Relaxed structures from a DFT study of the etch step *HfF + HF(g) → *HfF-F + H (on 1 O) (HF splitting its H-F bond; once the site has reacted with 1 HF) on bare monoclinic HfO2(001)

They can include metastable forms and reference structures, such as a clean host or a free molecule. Learned potentials proposed many of the starting structures, and made any amorphous part.

A slab (FHHf32O64), relaxed in r2SCAN+rVV10 with the first 24 atoms held:
98
Lattice="10.179 0 0 0 10.3684 0 0 0 22.5" pbc="T T F"
O 4.043 3.686 6
O 9.132 3.686 6
O 4.043 8.87 6
O 9.132 8.87 6
O 1.29 1.035 6.263
O 6.38 1.035 6.263
O 1.29 6.219 6.263
O 6.38 6.219 6.263
Hf 2.806 4.949 6.895
Hf 7.896 4.949 6.895
Hf 2.806 10.133 6.895
Hf 7.896 10.133 6.895
Hf 0.106 2.399 7.099
Hf 5.196 2.399 7.099
Hf 0.106 7.583 7.099
Hf 5.196 7.583 7.099
O 1.55 3.67 7.667
O 6.64 3.67 7.667
O 1.55 8.854 7.667
O 6.64 8.854 7.667
O 3.633 1.3 7.998
O 8.723 1.3 7.998
O 3.633 6.484 7.998
O 8.723 6.484 7.998
O 3.923 3.975 8.6
O 9.016 3.957 8.586
O 3.924 9.147 8.607
O 9.021 9.154 8.565
O 0.875 1.602 8.985
O 5.964 1.589 8.997
O 0.879 6.778 8.973
O 5.964 6.775 8.986
Hf 7.568 7.985 9.45
Hf 2.466 2.81 9.472
Hf 7.553 2.815 9.473
Hf 2.461 7.993 9.479
Hf 4.754 0.223 9.835
Hf 9.828 0.238 9.808
Hf 4.728 5.438 9.825
Hf 9.857 5.402 9.808
O 1.232 4.147 10.315
O 6.3 4.179 10.296
O 6.294 9.306 10.322
O 1.249 9.386 10.278
O 3.199 1.312 10.734
O 8.267 1.306 10.73
O 3.186 6.493 10.715
O 8.304 6.486 10.699
O 8.696 9.038 11.11
O 8.653 3.835 11.187
O 3.582 3.854 11.217
O 3.607 9.052 11.246
O 0.508 6.197 11.594
O 0.443 1.013 11.657
O 5.539 0.984 11.683
O 5.562 6.233 11.687
Hf 7.123 4.926 12.088
Hf 2.061 4.973 12.131
Hf 7.153 10.095 12.107
Hf 2.049 10.163 12.106
Hf 9.469 7.588 12.384
Hf 9.358 2.341 12.499
Hf 4.309 2.369 12.473
Hf 4.397 7.636 12.539
O 5.859 3.611 12.947
O 0.909 8.727 12.873
O 0.677 3.719 12.984
O 5.95 8.84 13.111
O 2.733 1.333 13.347
O 7.961 6.431 13.281
O 2.93 6.46 13.335
O 7.869 1.172 13.366
O 8.429 8.995 13.712
O 8.189 3.866 13.862
O 3.078 3.959 13.916
O 3.141 9.173 13.997
O 0.181 6.697 14.197
O 0.017 1.566 14.309
O 5.121 1.561 14.356
O 5.256 6.845 14.442
Hf 7.059 7.699 14.726
Hf 1.488 2.834 14.793
Hf 1.571 8.014 14.815
Hf 6.594 2.853 14.864
Hf 9.239 5.261 14.931
Hf 3.935 5.49 15.047
Hf 8.892 0.192 15.086
Hf 3.704 0.444 15.121
O 0.378 9.384 15.594
O 5.4 4.205 15.689
O 0.443 4.157 15.792
O 7.791 1.682 15.931
O 7.965 6.363 15.896
O 2.668 6.705 15.937
O 2.533 1.672 16.019
O 7.346 9.307 15.992
F 4.716 9.829 16.468
H 6.654 9.684 16.554

A slab (FHHf32O64), relaxed in r2SCAN+rVV10 with the first 24 atoms held:
98
Lattice="10.179 0 0 0 10.3684 0 0 0 27.5" pbc="T T F"
O 4.043 3.686 6
O 9.132 3.686 6
O 4.043 8.87 6
O 9.132 8.87 6
O 1.29 1.035 6.263
O 6.38 1.035 6.263
O 1.29 6.219 6.263
O 6.38 6.219 6.263
Hf 2.806 4.949 6.895
Hf 7.896 4.949 6.895
Hf 2.806 10.133 6.895
Hf 7.896 10.133 6.895
Hf 0.106 2.399 7.099
Hf 5.196 2.399 7.099
Hf 0.106 7.583 7.099
Hf 5.196 7.583 7.099
O 1.55 3.67 7.667
O 6.64 3.67 7.667
O 1.55 8.854 7.667
O 6.64 8.854 7.667
O 3.633 1.3 7.998
O 8.723 1.3 7.998
O 3.633 6.484 7.998
O 8.723 6.484 7.998
O 3.923 3.975 8.599
O 9.016 3.957 8.586
O 3.925 9.146 8.606
O 9.021 9.154 8.565
O 0.875 1.601 8.984
O 5.964 1.589 8.998
O 0.879 6.778 8.973
O 5.964 6.775 8.986
Hf 7.568 7.984 9.45
Hf 2.466 2.809 9.472
Hf 7.553 2.814 9.473
Hf 2.462 7.992 9.479
Hf 4.754 0.223 9.835
Hf 9.829 0.237 9.808
Hf 4.728 5.437 9.825
Hf 9.857 5.401 9.808
O 1.233 4.146 10.315
O 6.3 4.178 10.296
O 6.295 9.305 10.322
O 1.25 9.386 10.278
O 3.199 1.312 10.734
O 8.267 1.305 10.73
O 3.186 6.492 10.715
O 8.305 6.485 10.699
O 8.697 9.037 11.11
O 8.654 3.834 11.187
O 3.583 3.853 11.217
O 3.608 9.052 11.245
O 0.508 6.196 11.595
O 0.444 1.012 11.657
O 5.539 0.983 11.684
O 5.562 6.233 11.688
Hf 7.123 4.926 12.088
Hf 2.062 4.972 12.131
Hf 7.154 10.095 12.108
Hf 2.049 10.162 12.106
Hf 9.469 7.586 12.384
Hf 9.359 2.341 12.499
Hf 4.31 2.368 12.473
Hf 4.398 7.637 12.54
O 5.859 3.611 12.947
O 0.909 8.726 12.873
O 0.679 3.718 12.984
O 5.95 8.841 13.112
O 2.734 1.332 13.347
O 7.961 6.43 13.281
O 2.931 6.459 13.335
O 7.87 1.171 13.366
O 8.43 8.995 13.711
O 8.19 3.866 13.862
O 3.079 3.958 13.916
O 3.142 9.171 13.996
O 0.181 6.697 14.197
O 0.017 1.566 14.31
O 5.122 1.56 14.357
O 5.256 6.845 14.443
Hf 7.059 7.699 14.726
Hf 1.489 2.834 14.792
Hf 1.571 8.014 14.815
Hf 6.595 2.853 14.864
Hf 9.24 5.261 14.931
Hf 3.936 5.49 15.047
Hf 8.892 0.193 15.086
Hf 3.705 0.443 15.121
O 0.379 9.385 15.593
O 5.401 4.205 15.689
O 0.444 4.157 15.792
O 7.792 1.682 15.931
O 7.965 6.362 15.897
O 2.669 6.706 15.937
O 2.534 1.671 16.019
O 7.348 9.307 15.992
F 4.715 9.827 16.467
H 6.657 9.683 16.556

A slab (F2H2Hf32O64), relaxed in r2SCAN+rVV10 with the first 24 atoms held:
100
Lattice="10.179 0 0 0 10.3684 0 0 0 27.5" pbc="T T F"
O 4.043 3.686 6
O 9.132 3.686 6
O 4.043 8.87 6
O 9.132 8.87 6
O 1.29 1.035 6.263
O 6.38 1.035 6.263
O 1.29 6.219 6.263
O 6.38 6.219 6.263
Hf 2.806 4.949 6.895
Hf 7.896 4.949 6.895
Hf 2.806 10.133 6.895
Hf 7.896 10.133 6.895
Hf 0.106 2.399 7.099
Hf 5.196 2.399 7.099
Hf 0.106 7.583 7.099
Hf 5.196 7.583 7.099
O 1.55 3.67 7.667
O 6.64 3.67 7.667
O 1.55 8.854 7.667
O 6.64 8.854 7.667
O 3.633 1.3 7.998
O 8.723 1.3 7.998
O 3.633 6.484 7.998
O 8.723 6.484 7.998
O 3.926 3.968 8.595
O 9.016 3.966 8.59
O 3.93 9.153 8.58
O 9.021 9.153 8.569
O 0.874 1.599 8.99
O 5.956 1.602 9.003
O 0.87 6.783 8.986
O 5.963 6.781 8.988
Hf 2.466 2.809 9.473
Hf 7.553 2.817 9.471
Hf 2.477 7.986 9.459
Hf 7.57 7.988 9.458
Hf 4.743 0.226 9.829
Hf 9.829 0.232 9.811
Hf 4.75 5.419 9.82
Hf 9.84 5.413 9.821
O 1.235 4.168 10.292
O 6.319 4.177 10.298
O 6.318 9.348 10.284
O 1.236 9.363 10.273
O 8.27 1.309 10.73
O 3.184 6.472 10.706
O 8.284 6.484 10.723
O 3.177 1.304 10.753
O 8.703 9.033 11.131
O 3.587 3.831 11.209
O 8.663 3.842 11.195
O 3.606 9.024 11.16
O 0.478 6.189 11.644
O 0.441 1.001 11.668
O 5.514 0.975 11.694
O 5.558 6.192 11.666
Hf 7.136 4.947 12.112
Hf 2.074 4.981 12.094
Hf 2.051 10.125 12.072
Hf 7.153 10.112 12.09
Hf 9.35 2.342 12.482
Hf 4.3 2.362 12.506
Hf 4.376 7.6 12.489
Hf 9.461 7.601 12.451
O 5.863 3.593 12.936
O 0.726 3.681 12.947
O 0.887 8.753 12.924
O 5.96 8.789 12.99
O 2.923 6.412 13.312
O 7.933 6.475 13.34
O 2.759 1.232 13.424
O 7.854 1.217 13.356
O 8.349 9.057 13.735
O 3.193 9.082 13.776
O 3.103 3.898 13.901
O 8.197 3.912 13.869
O 0.027 1.608 14.314
O 0.148 6.787 14.314
O 5.117 1.541 14.391
O 5.242 6.821 14.376
Hf 1.436 2.919 14.736
Hf 6.608 2.831 14.849
Hf 6.937 7.871 14.798
Hf 1.629 8.075 14.902
Hf 3.774 0.206 14.997
Hf 9.118 5.387 14.973
Hf 3.964 5.463 15.01
Hf 8.912 0.2 15.079
F 5.338 9.346 15.534
O 0.354 9.445 15.56
O 0.37 4.18 15.741
O 5.412 4.173 15.689
O 7.806 6.439 15.922
O 2.653 6.586 15.915
O 2.599 1.651 16.05
O 7.774 1.665 15.95
O 7.718 9.234 16.233
F 2.848 9.354 16.336
H 7.102 9.672 16.827
H 2.207 1.299 16.857

A slab (F2H2Hf32O64), relaxed in r2SCAN+rVV10 with the first 24 atoms held:
100
Lattice="10.179 0 0 0 10.3684 0 0 0 27.5" pbc="T T F"
O 4.043 3.686 6
O 9.132 3.686 6
O 4.043 8.87 6
O 9.132 8.87 6
O 1.29 1.035 6.263
O 6.38 1.035 6.263
O 1.29 6.219 6.263
O 6.38 6.219 6.263
Hf 2.806 4.949 6.895
Hf 7.896 4.949 6.895
Hf 2.806 10.133 6.895
Hf 7.896 10.133 6.895
Hf 0.106 2.399 7.099
Hf 5.196 2.399 7.099
Hf 0.106 7.583 7.099
Hf 5.196 7.583 7.099
O 1.55 3.67 7.667
O 6.64 3.67 7.667
O 1.55 8.854 7.667
O 6.64 8.854 7.667
O 3.633 1.3 7.998
O 8.723 1.3 7.998
O 3.633 6.484 7.998
O 8.723 6.484 7.998
O 3.927 3.974 8.597
O 9.014 3.961 8.585
O 3.932 9.146 8.6
O 9.014 9.147 8.573
O 0.876 1.604 8.985
O 5.959 1.594 9.007
O 0.873 6.782 8.974
O 5.961 6.784 8.988
Hf 2.467 2.811 9.469
Hf 7.548 2.824 9.47
Hf 2.477 7.973 9.466
Hf 7.561 7.992 9.471
Hf 4.755 0.217 9.844
Hf 9.832 0.232 9.793
Hf 4.738 5.434 9.822
Hf 9.841 5.414 9.811
O 1.228 4.154 10.301
O 6.304 4.184 10.305
O 6.31 9.324 10.346
O 1.261 9.384 10.251
O 3.178 1.301 10.746
O 8.276 1.305 10.705
O 3.164 6.448 10.686
O 8.296 6.495 10.715
O 8.714 9.051 11.142
O 3.57 3.83 11.213
O 8.644 3.841 11.184
O 3.628 9.027 11.219
O 0.494 6.188 11.603
O 0.421 0.974 11.659
O 5.497 0.967 11.702
O 5.583 6.249 11.671
Hf 7.122 4.938 12.108
Hf 2.067 4.992 12.092
Hf 2.042 10.14 12.059
Hf 7.189 10.159 12.134
Hf 9.496 7.626 12.426
Hf 9.316 2.324 12.469
Hf 4.273 2.356 12.495
Hf 4.477 7.675 12.556
O 1.031 8.637 12.841
O 5.801 3.629 12.936
O 0.691 3.688 12.954
O 6.04 8.869 13.144
O 7.713 1.362 13.264
O 3.02 6.423 13.303
O 7.991 6.463 13.316
O 2.68 1.269 13.397
O 8.179 3.901 13.845
O 8.565 9.056 13.814
O 3.086 3.888 13.926
O 3.321 9.069 13.943
O 0.237 6.641 14.213
O 10.152 1.543 14.275
O 5.03 1.51 14.403
O 5.361 6.84 14.421
Hf 1.409 2.878 14.71
Hf 6.652 2.725 14.794
Hf 1.771 7.821 14.751
Hf 7.135 7.8 14.758
Hf 9.185 5.298 14.945
Hf 4.112 5.391 14.984
Hf 3.643 0.322 15.085
Hf 9.193 0.193 15.479
O 0.82 9.305 15.547
O 5.5 4.116 15.679
O 0.391 4.131 15.762
O 7.799 1.631 15.908
O 7.993 6.44 15.938
O 2.829 6.525 15.924
O 2.363 1.55 16.12
O 7.54 9.298 16.147
F 4.711 9.754 16.405
H 1.643 1.199 16.704
H 6.886 9.702 16.73
F 10.16 0.878 17.049

A slab (F2H2Hf32O64), relaxed in r2SCAN+rVV10 with the first 24 atoms held:
100
Lattice="10.179 0 0 0 10.3684 0 0 0 27.5" pbc="T T F"
O 4.043 3.686 6
O 9.132 3.686 6
O 4.043 8.87 6
O 9.132 8.87 6
O 1.29 1.035 6.263
O 6.38 1.035 6.263
O 1.29 6.219 6.263
O 6.38 6.219 6.263
Hf 2.806 4.949 6.895
Hf 7.896 4.949 6.895
Hf 2.806 10.133 6.895
Hf 7.896 10.133 6.895
Hf 0.106 2.399 7.099
Hf 5.196 2.399 7.099
Hf 0.106 7.583 7.099
Hf 5.196 7.583 7.099
O 1.55 3.67 7.667
O 6.64 3.67 7.667
O 1.55 8.854 7.667
O 6.64 8.854 7.667
O 3.633 1.3 7.998
O 8.723 1.3 7.998
O 3.633 6.484 7.998
O 8.723 6.484 7.998
O 3.924 3.975 8.598
O 9.016 3.957 8.586
O 3.925 9.147 8.605
O 9.021 9.154 8.566
O 0.874 1.602 8.985
O 5.964 1.59 8.998
O 0.877 6.78 8.974
O 5.964 6.776 8.986
Hf 2.467 2.809 9.47
Hf 7.552 2.815 9.473
Hf 2.463 7.992 9.477
Hf 7.568 7.985 9.451
Hf 4.753 0.223 9.835
Hf 9.828 0.238 9.808
Hf 4.729 5.437 9.825
Hf 9.856 5.402 9.809
O 1.235 4.15 10.31
O 6.302 4.181 10.294
O 6.295 9.307 10.322
O 1.25 9.387 10.275
O 3.198 1.312 10.736
O 8.267 1.306 10.731
O 3.184 6.49 10.714
O 8.303 6.486 10.702
O 8.697 9.038 11.112
O 8.654 3.835 11.188
O 3.585 3.853 11.213
O 3.608 9.05 11.24
O 0.504 6.192 11.599
O 0.442 1.009 11.658
O 5.537 0.982 11.684
O 5.56 6.232 11.688
Hf 7.123 4.927 12.09
Hf 2.065 4.975 12.125
Hf 7.154 10.096 12.11
Hf 2.048 10.159 12.103
Hf 9.466 7.586 12.388
Hf 9.356 2.339 12.496
Hf 4.308 2.369 12.472
Hf 4.396 7.637 12.541
O 5.863 3.603 12.942
O 0.912 8.72 12.868
O 0.688 3.709 12.974
O 5.948 8.843 13.113
O 7.956 6.433 13.287
O 2.929 6.458 13.334
O 7.868 1.173 13.366
O 2.732 1.328 13.353
O 8.428 8.998 13.715
O 8.193 3.869 13.863
O 3.084 3.955 13.911
O 3.147 9.166 13.981
O 0.174 6.7 14.204
O 0.018 1.57 14.307
O 5.123 1.551 14.355
O 5.254 6.845 14.441
Hf 7.054 7.705 14.733
Hf 1.484 2.843 14.777
Hf 1.575 8.009 14.814
Hf 6.599 2.847 14.862
Hf 9.229 5.268 14.94
Hf 3.939 5.488 15.05
Hf 8.899 0.191 15.091
Hf 3.712 0.427 15.108
O 0.396 9.395 15.58
O 5.402 4.197 15.682
O 0.448 4.159 15.779
O 7.797 1.682 15.927
O 7.953 6.367 15.901
O 2.668 6.7 15.933
O 2.536 1.669 16.025
O 7.364 9.307 15.999
F 4.714 9.784 16.427
H 6.705 9.668 16.607
H 2.286 1.409 17.654
F 2.187 1.153 18.555

A slab (F2H2Hf32O64), relaxed in r2SCAN+rVV10 with the first 24 atoms held:
100
Lattice="10.179 0 0 0 10.3684 0 0 0 27.5" pbc="T T F"
O 4.043 3.686 6
O 9.132 3.686 6
O 4.043 8.87 6
O 9.132 8.87 6
O 1.29 1.035 6.263
O 6.38 1.035 6.263
O 1.29 6.219 6.263
O 6.38 6.219 6.263
Hf 2.806 4.949 6.895
Hf 7.896 4.949 6.895
Hf 2.806 10.133 6.895
Hf 7.896 10.133 6.895
Hf 0.106 2.399 7.099
Hf 5.196 2.399 7.099
Hf 0.106 7.583 7.099
Hf 5.196 7.583 7.099
O 1.55 3.67 7.667
O 6.64 3.67 7.667
O 1.55 8.854 7.667
O 6.64 8.854 7.667
O 3.633 1.3 7.998
O 8.723 1.3 7.998
O 3.633 6.484 7.998
O 8.723 6.484 7.998
O 3.923 3.974 8.599
O 9.017 3.962 8.585
O 3.926 9.148 8.586
O 9.024 9.152 8.564
O 0.877 1.597 8.99
O 5.965 1.591 8.994
O 0.876 6.776 8.975
O 5.96 6.774 8.989
Hf 7.576 7.973 9.447
Hf 2.465 2.814 9.477
Hf 7.556 2.811 9.468
Hf 2.47 7.986 9.469
Hf 4.748 0.224 9.821
Hf 9.836 0.228 9.814
Hf 4.735 5.427 9.832
Hf 9.846 5.41 9.813
O 1.226 4.155 10.316
O 6.304 4.17 10.298
O 6.304 9.314 10.298
O 1.235 9.354 10.297
O 3.187 1.302 10.738
O 8.268 1.297 10.731
O 3.182 6.481 10.72
O 8.29 6.47 10.695
O 8.708 9.025 11.108
O 3.571 3.84 11.208
O 8.652 3.826 11.181
O 3.614 9.039 11.175
O 0.507 6.212 11.613
O 0.437 1.001 11.67
O 5.527 0.973 11.675
O 5.556 6.216 11.693
Hf 7.128 4.931 12.088
Hf 2.061 4.974 12.115
Hf 7.152 10.089 12.072
Hf 2.075 10.155 12.101
Hf 9.517 7.627 12.428
Hf 4.286 2.34 12.493
Hf 9.353 2.344 12.489
Hf 4.391 7.662 12.51
O 5.813 3.642 12.951
O 0.665 3.718 12.965
O 0.927 8.775 12.966
O 5.981 8.803 13.056
O 8.006 6.437 13.277
O 2.887 6.514 13.345
O 7.808 1.2 13.356
O 2.692 1.311 13.375
O 8.419 9.026 13.697
O 8.164 3.874 13.85
O 3.263 9.15 13.835
O 3.066 3.952 13.873
O 5.06 1.571 14.341
O 10.147 1.563 14.327
O 0.205 6.756 14.278
O 5.258 6.844 14.43
Hf 7.059 7.698 14.704
Hf 1.461 2.832 14.776
Hf 6.539 2.846 14.836
Hf 1.796 7.922 14.811
Hf 9.231 5.286 14.916
Hf 8.733 0.27 15.044
Hf 3.998 5.409 15.001
Hf 3.648 0.387 15.207
O 5.403 4.179 15.731
O 0.194 9.348 15.673
O 0.399 4.139 15.774
O 7.724 1.702 15.946
O 7.942 6.363 15.889
O 2.68 6.495 15.924
O 7.259 9.324 15.949
O 2.488 1.695 16.019
F 2.63 9.207 16.268
H 6.518 9.758 16.424
H 0.635 9.651 16.479
F 5.009 10.355 16.558
